Relaxed structures: R-3m KErTe2(10-14) on I-42d CuGaS2(101)

3 cells of KErTe2(10-14) on 4 of CuGaS2(101), with [12-3-1] along [010]; the film is strained by +0.9% and −3.1% in the plane and +0.4% along its normal. The learned potential PET-MAD placed the film on the substrate, for up to three pairs of terminations. DFT then relaxed up to 6 Å on each side of the interface, with the rest of the substrate held and the rest of the film rigid, and the same atoms of each slab alone.

The interface (40 Cu, 18 Er, 40 Ga, 18 K, 80 S and 36 Te atoms), relaxed in r2SCAN+rVV10:
232
Lattice="10.611 0 0 5.3055 11.7306 0 0 0 56" pbc="T T F"
S 3.98 5.031 7.162
S 9.285 5.031 7.162
S 6.632 10.896 7.162
S 11.938 10.896 7.162
S 1.266 2.735 8.149
S 6.571 2.735 8.149
S 3.919 8.601 8.149
S 9.224 8.601 8.149
Ga 2.272 0.771 8.287
Ga 7.577 0.771 8.287
Ga 4.925 6.636 8.287
Ga 10.23 6.636 8.287
Ga 2.645 4.394 8.841
Ga 7.95 4.394 8.841
Ga 5.298 10.259 8.841
Ga 10.603 10.259 8.841
S 4.054 0.371 9.57
S 9.36 0.371 9.57
S 6.707 6.236 9.57
S 12.012 6.236 9.57
Cu 5.404 2.175 10.03
Cu 10.71 2.175 10.03
Cu 8.057 8.04 10.03
Cu 13.363 8.04 10.03
S 3.967 3.873 10.671
S 9.272 3.873 10.671
S 6.619 9.738 10.671
S 11.925 9.738 10.671
Cu 5.272 5.646 11.252
Cu 10.578 5.646 11.252
Cu 7.925 11.511 11.252
Cu 13.231 11.511 11.252
S 1.327 1.569 11.864
S 6.632 1.569 11.864
S 3.98 7.435 11.864
S 9.285 7.435 11.864
Ga 2.653 3.332 12.453
Ga 7.958 3.332 12.453
Ga 5.306 9.197 12.453
Ga 10.611 9.197 12.453
S 6.629 5.098 13.045
S 11.935 5.098 13.045
S 9.282 10.964 13.045
S 14.588 10.964 13.045
Ga 5.306 0.999 13.636
Ga 10.611 0.999 13.636
Ga 7.958 6.865 13.636
Ga 13.264 6.865 13.636
S 3.979 2.767 14.23
S 9.285 2.767 14.23
S 6.632 8.632 14.23
S 11.937 8.632 14.23
Cu 5.306 4.532 14.819
Cu 10.611 4.532 14.819
Cu 7.958 10.397 14.819
Cu 13.264 10.397 14.819
S 1.329 0.433 15.411
S 6.634 0.433 15.411
S 3.982 6.298 15.411
S 9.287 6.298 15.411
Cu 2.653 2.199 16.002
Cu 7.958 2.199 16.002
Cu 5.306 8.065 16.002
Cu 10.611 8.065 16.002
S 6.632 3.964 16.592
S 11.937 3.964 16.592
S 9.285 9.83 16.592
S 14.59 9.83 16.592
Ga 2.653 5.732 17.185
Ga 7.958 5.732 17.185
Ga 5.306 11.597 17.185
Ga 10.611 11.597 17.185
S 3.977 1.633 17.777
S 9.282 1.633 17.777
S 6.629 7.498 17.777
S 11.935 7.498 17.777
Ga 5.306 3.399 18.368
Ga 10.611 3.399 18.368
Ga 7.958 9.264 18.368
Ga 13.264 9.264 18.368
S 3.979 5.166 18.962
S 9.285 5.166 18.962
S 6.632 11.032 18.962
S 11.937 11.032 18.962
Cu 2.653 1.066 19.551
Cu 7.958 1.066 19.551
Cu 5.306 6.931 19.551
Cu 10.611 6.931 19.551
S 1.329 2.832 20.143
S 6.634 2.832 20.143
S 3.982 8.698 20.143
S 9.287 8.698 20.143
Cu 2.653 4.599 20.734
Cu 7.958 4.599 20.734
Cu 5.306 10.464 20.734
Cu 10.611 10.464 20.734
S 3.979 0.499 21.323
S 9.285 0.499 21.323
S 6.632 6.364 21.323
S 11.937 6.364 21.323
Ga 5.306 2.266 21.917
Ga 10.611 2.266 21.917
Ga 7.958 8.131 21.917
Ga 13.264 8.131 21.917
S 3.977 4.032 22.509
S 9.282 4.032 22.509
S 6.629 9.898 22.509
S 11.935 9.898 22.509
Ga 5.306 5.798 23.1
Ga 10.611 5.798 23.1
Ga 7.958 11.664 23.1
Ga 13.264 11.664 23.1
S 1.326 1.701 23.694
S 6.632 1.701 23.694
S 3.979 7.566 23.694
S 9.285 7.566 23.694
Cu 2.653 3.466 24.283
Cu 7.958 3.466 24.283
Cu 5.306 9.331 24.283
Cu 10.611 9.331 24.283
S 6.664 5.248 24.856
S 11.923 5.221 24.885
S 9.28 11.091 24.875
S 14.596 11.088 24.89
Cu 13.232 6.998 25.447
Cu 5.289 1.13 25.454
Cu 10.617 1.12 25.472
Cu 8.004 6.991 25.506
S 3.996 2.925 26.031
S 9.296 2.9 26.025
S 6.647 8.759 26.036
S 11.938 8.78 26.044
Ga 5.351 4.663 26.629
Ga 10.583 4.67 26.669
Ga 7.961 10.514 26.657
Ga 13.28 10.504 26.68
S 1.364 0.587 27.226
S 6.648 0.555 27.193
S 4.012 6.432 27.158
S 9.307 6.446 27.303
Ga 2.712 2.353 27.835
Ga 7.928 2.367 27.777
Ga 5.34 8.177 27.807
Ga 10.705 8.189 27.889
S 6.718 4.186 28.398
S 11.907 4.07 28.475
Cu 12.943 6.047 28.503
S 9.284 9.941 28.453
S 14.661 9.964 28.497
Cu 5.002 0.203 28.596
Cu 10.345 0.226 28.663
Cu 8.174 5.921 29.237
S 3.841 1.768 29.639
S 9.038 1.764 29.601
S 6.494 7.4 29.556
S 11.953 7.658 29.653
Cu 5.425 3.249 29.92
Cu 7.922 9.043 29.957
Cu 10.503 3.392 30.128
Cu 13.668 9.007 30.244
Te 9.453 5.439 31.472
K 2.429 4.821 31.68
Er 6.78 6.812 32.103
Te 11.379 1.764 32.17
Er 8.46 2.623 32.155
K 11.018 8.536 32.345
K 4.116 0.857 32.395
Te 5.702 3.942 32.37
Te 3.926 7.876 32.388
Te 7.834 9.636 32.385
Te 12.701 11.522 32.381
Er 4.999 10.716 32.464
Te 6.766 6.723 35.245
Te 8.505 2.796 35.252
K 10.108 5.8 35.296
Te 4.989 10.659 35.411
K 1.264 1.988 35.517
Er 5.691 3.905 35.469
Er 3.928 7.801 35.493
Er 12.728 11.705 35.468
Te 2.852 4.994 35.598
K 8.345 9.751 35.638
Te 4.607 1.073 35.697
Te 11.684 8.857 35.684
Te 7.555 0.014 38.545
Te 5.786 3.924 38.545
Te 4.018 7.835 38.545
Er 4.681 1.111 38.727
K 9.1 3.068 38.726
Er 2.912 5.021 38.727
K 7.331 6.979 38.726
Er 11.755 8.931 38.727
K 5.563 10.889 38.726
Te 1.805 2.212 38.91
Te 10.648 6.122 38.91
Te 8.879 10.033 38.91
Te 4.783 1.135 41.803
Te 3.014 5.045 41.803
Te 11.857 8.955 41.803
K 8.097 0.279 41.984
Er 1.909 2.231 41.985
K 6.328 4.189 41.984
Er 10.752 6.141 41.985
K 4.559 8.099 41.984
Er 8.983 10.052 41.985
Te 9.644 3.333 42.168
Te 7.876 7.243 42.168
Te 6.107 11.153 42.168
Te 1.96 2.272 45.12
Te 10.802 6.182 45.12
Te 9.034 10.092 45.12
Te 8.595 0.495 45.294
K 5.26 1.375 45.305
Er 9.726 3.35 45.289
Te 6.826 4.405 45.294
K 3.492 5.285 45.305
Er 7.957 7.26 45.289
Te 5.058 8.315 45.294
K 12.334 9.196 45.305
Er 6.189 11.17 45.289
Er 8.536 0.473 48.272
Er 6.767 4.384 48.272
Er 4.999 8.294 48.272
Te 9.659 3.325 48.405
Te 7.891 7.235 48.405
Te 6.122 11.146 48.405
K 2.442 2.467 48.661
K 11.285 6.378 48.661
K 9.516 10.288 48.661
Te 5.812 1.602 48.799
Te 4.043 5.512 48.799
Te 12.886 9.422 48.799

The strained slab of R-3m KErTe2(10-14) alone (18 Er, 18 K and 36 Te atoms), relaxed in r2SCAN+rVV10:
72
Lattice="10.611 0 0 5.3055 11.7306 0 0 0 30.24" pbc="T T F"
Te 11.281 1.713 6.729
Te 9.512 5.623 6.729
Te 7.743 9.533 6.728
K 4.082 0.864 6.811
K 2.313 4.774 6.822
K 11.155 8.684 6.824
Te 7.491 0.014 7.144
Te 5.722 3.924 7.144
Te 3.954 7.834 7.145
Er 8.582 2.853 7.285
Er 6.813 6.763 7.285
Er 5.045 10.673 7.286
K 1.275 1.961 10.191
Te 8.52 2.829 10.215
Er 5.644 3.893 10.233
K 10.118 5.872 10.19
Te 6.752 6.739 10.215
Er 3.876 7.803 10.233
K 8.35 9.781 10.189
Te 4.983 10.65 10.215
Er 12.718 11.714 10.233
Te 4.594 1.073 10.394
Te 2.825 4.983 10.395
Te 11.668 8.893 10.395
Te 7.508 0.011 13.315
Te 5.739 3.921 13.315
Te 3.971 7.831 13.315
Er 4.634 1.107 13.497
K 9.053 3.065 13.496
Er 2.865 5.018 13.497
K 7.284 6.975 13.496
Er 11.708 8.928 13.497
K 5.516 10.885 13.496
Te 1.758 2.209 13.68
Te 10.601 6.119 13.68
Te 8.832 10.029 13.68
Te 4.736 1.131 16.573
Te 2.967 5.041 16.573
Te 11.81 8.951 16.573
K 8.049 0.275 16.755
Er 1.862 2.228 16.755
K 6.281 4.185 16.755
Er 10.704 6.138 16.755
K 4.512 8.096 16.755
Er 8.936 10.048 16.755
Te 9.597 3.329 16.938
Te 7.829 7.239 16.938
Te 6.06 11.15 16.938
Te 1.913 2.269 19.89
Te 10.755 6.179 19.89
Te 8.987 10.089 19.89
Te 8.547 0.491 20.065
K 5.213 1.372 20.075
Er 9.679 3.346 20.059
Te 6.779 4.402 20.065
K 3.445 5.282 20.075
Er 7.91 7.257 20.059
Te 5.011 8.312 20.065
K 12.287 9.192 20.075
Er 6.142 11.167 20.059
Er 8.489 0.47 23.042
Er 6.72 4.38 23.042
Er 4.952 8.29 23.042
Te 9.612 3.322 23.175
Te 7.843 7.232 23.175
Te 6.075 11.142 23.175
K 2.395 2.464 23.431
K 11.238 6.374 23.431
K 9.469 10.284 23.431
Te 5.764 1.599 23.57
Te 3.996 5.509 23.57
Te 12.839 9.419 23.57

The interface (40 Cu, 18 Er, 40 Ga, 18 K, 80 S and 36 Te atoms), relaxed in r2SCAN+rVV10:
232
Lattice="10.611 0 0 5.3055 11.7306 0 0 0 56" pbc="T T F"
S 3.659 1.563 7.159
S 8.964 1.563 7.159
S 6.312 7.428 7.159
S 11.617 7.428 7.159
Cu 5.232 0.267 7.713
Cu 10.538 0.267 7.713
Cu 7.885 6.132 7.713
Cu 13.191 6.132 7.713
Cu 5.001 2.854 8.366
Cu 10.306 2.854 8.366
Cu 7.653 8.719 8.366
Cu 12.959 8.719 8.366
S 4.074 4.95 8.665
S 9.38 4.95 8.665
S 6.727 10.816 8.665
S 12.033 10.816 8.665
Ga 2.738 0.956 9.116
Ga 8.043 0.956 9.116
Ga 5.391 6.821 9.116
Ga 10.696 6.821 9.116
S 1.361 2.685 9.822
S 6.666 2.685 9.822
S 4.013 8.55 9.822
S 9.319 8.55 9.822
Ga 2.645 4.486 10.411
Ga 7.951 4.486 10.411
Ga 5.298 10.351 10.411
Ga 10.603 10.351 10.411
S 3.971 0.38 10.996
S 9.276 0.38 10.996
S 6.624 6.245 10.996
S 11.929 6.245 10.996
Cu 5.306 2.138 11.573
Cu 10.612 2.138 11.573
Cu 7.959 8.004 11.573
Cu 13.264 8.004 11.573
S 3.982 3.899 12.172
S 9.287 3.899 12.172
S 6.634 9.764 12.172
S 11.94 9.764 12.172
Cu 5.305 5.665 12.764
Cu 10.611 5.665 12.764
Cu 7.958 11.53 12.764
Cu 13.264 11.53 12.764
S 1.326 1.565 13.353
S 6.632 1.565 13.353
S 3.979 7.43 13.353
S 9.285 7.43 13.353
Ga 2.653 3.332 13.947
Ga 7.958 3.332 13.947
Ga 5.306 9.197 13.947
Ga 10.611 9.197 13.947
S 6.629 5.098 14.538
S 11.935 5.098 14.538
S 9.282 10.964 14.538
S 14.588 10.964 14.538
Ga 5.306 0.999 15.13
Ga 10.611 0.999 15.13
Ga 7.958 6.865 15.13
Ga 13.264 6.865 15.13
S 3.979 2.767 15.724
S 9.285 2.767 15.724
S 6.632 8.632 15.724
S 11.937 8.632 15.724
Cu 5.306 4.532 16.313
Cu 10.611 4.532 16.313
Cu 7.958 10.397 16.313
Cu 13.264 10.397 16.313
S 1.329 0.433 16.904
S 6.634 0.433 16.904
S 3.982 6.298 16.904
S 9.287 6.298 16.904
Cu 2.653 2.199 17.496
Cu 7.958 2.199 17.496
Cu 5.306 8.065 17.496
Cu 10.611 8.065 17.496
S 6.632 3.964 18.085
S 11.937 3.964 18.085
S 9.285 9.83 18.085
S 14.59 9.83 18.085
Ga 2.653 5.732 18.679
Ga 7.958 5.732 18.679
Ga 5.306 11.597 18.679
Ga 10.611 11.597 18.679
S 3.977 1.633 19.27
S 9.282 1.633 19.27
S 6.629 7.498 19.27
S 11.935 7.498 19.27
Ga 5.306 3.399 19.862
Ga 10.611 3.399 19.862
Ga 7.958 9.264 19.862
Ga 13.264 9.264 19.862
S 3.979 5.166 20.455
S 9.285 5.166 20.455
S 6.632 11.032 20.455
S 11.937 11.032 20.455
Cu 2.653 1.066 21.045
Cu 7.958 1.066 21.045
Cu 5.306 6.931 21.045
Cu 10.611 6.931 21.045
S 1.329 2.832 21.636
S 6.634 2.832 21.636
S 3.982 8.698 21.636
S 9.287 8.698 21.636
Cu 2.653 4.599 22.228
Cu 7.958 4.599 22.228
Cu 5.306 10.464 22.228
Cu 10.611 10.464 22.228
S 3.979 0.499 22.817
S 9.285 0.499 22.817
S 6.632 6.364 22.817
S 11.937 6.364 22.817
Ga 5.306 2.266 23.411
Ga 10.611 2.266 23.411
Ga 7.958 8.131 23.411
Ga 13.264 8.131 23.411
S 3.977 4.032 24.002
S 9.282 4.032 24.002
S 6.629 9.898 24.002
S 11.935 9.898 24.002
Ga 5.306 5.793 24.578
Ga 10.623 5.793 24.575
Ga 7.972 11.668 24.601
Ga 13.271 11.657 24.603
S 1.317 1.682 25.205
S 6.639 1.686 25.195
S 3.987 7.566 25.171
S 9.321 7.57 25.162
Cu 2.679 3.437 25.817
Cu 7.966 3.45 25.775
Cu 5.287 9.343 25.808
Cu 10.626 9.348 25.819
S 6.592 5.184 26.342
S 11.988 5.267 26.313
S 9.313 11.148 26.375
S 14.543 11.078 26.425
Cu 8.044 6.837 26.891
Cu 10.636 1.064 27.002
Cu 13.295 7.045 26.988
Cu 5.456 1.119 27.074
S 6.829 8.727 27.365
S 9.375 2.915 27.49
S 3.968 2.765 27.59
S 11.947 8.776 27.604
Ga 5.238 4.614 28.111
Ga 10.626 4.726 28.064
Ga 7.979 10.571 28.143
Ga 13.149 10.635 28.238
Ga 5.059 8.299 28.572
S 9.242 6.369 28.74
S 3.965 6.411 28.77
S 1.196 0.473 28.874
S 6.732 0.722 28.933
Ga 8.086 2.576 29.328
Ga 10.532 8.151 29.319
Ga 2.572 2.249 29.38
S 12.25 4.294 29.593
S 6.577 4.162 29.82
S 14.649 9.827 29.844
S 9.334 9.988 29.779
Er 10.526 0.074 31.719
Te 9.41 2.909 31.683
K 7.856 6.191 31.739
Te 11.287 7.3 31.767
Te 2.715 1.534 32.035
K 5.976 2.322 32.188
Er 12.197 4.389 32.217
Er 14.097 8.382 32.302
Te 6.417 9.169 32.444
Te 13.004 11.123 32.422
Te 4.359 5.469 32.467
K 9.749 10.308 32.583
Te 10.555 0.459 35.009
K 8.789 3.421 35.302
Te 12.101 4.37 35.263
K 10.587 7.443 35.405
Te 13.961 8.308 35.351
Er 2.642 1.567 35.543
Er 4.406 5.479 35.457
Er 6.212 9.365 35.461
Te 5.462 2.626 35.643
Te 7.272 6.505 35.631
K 12.487 11.37 35.644
Te 9.053 10.489 35.732
Te 2.543 1.578 38.54
Te 4.311 5.488 38.54
Te 6.08 9.398 38.54
K 9.84 0.722 38.722
Er 5.417 2.674 38.723
K 11.609 4.632 38.722
Er 7.185 6.585 38.723
K 13.377 8.542 38.722
Er 8.954 10.495 38.723
Te 8.292 3.776 38.905
Te 10.061 7.686 38.905
Te 11.829 11.596 38.905
Te 5.314 2.698 41.798
Te 7.083 6.608 41.798
Te 8.851 10.519 41.798
K 2.001 1.842 41.98
Er 8.188 3.795 41.981
K 3.769 5.753 41.98
Er 9.957 7.705 41.981
K 5.538 9.663 41.98
Er 11.725 11.615 41.981
Te 9.296 0.986 42.163
Te 11.064 4.896 42.163
Te 12.833 8.806 42.163
Te 8.137 3.836 45.115
Te 9.906 7.746 45.115
Te 11.675 11.656 45.115
Er 9.214 1.003 45.284
Te 1.503 2.058 45.29
K 4.837 2.939 45.3
Er 10.983 4.913 45.284
Te 3.271 5.968 45.29
K 6.606 6.849 45.3
Er 12.751 8.824 45.284
Te 5.04 9.879 45.29
K 8.374 10.759 45.3
Er 1.562 2.037 48.267
Er 3.33 5.947 48.267
Er 5.099 9.857 48.267
Te 9.281 0.979 48.4
Te 11.05 4.889 48.4
Te 12.818 8.799 48.4
K 5.887 0.121 48.656
K 7.655 4.031 48.656
K 9.424 7.941 48.656
Te 4.286 3.166 48.795
Te 6.054 7.076 48.795
Te 7.823 10.986 48.795
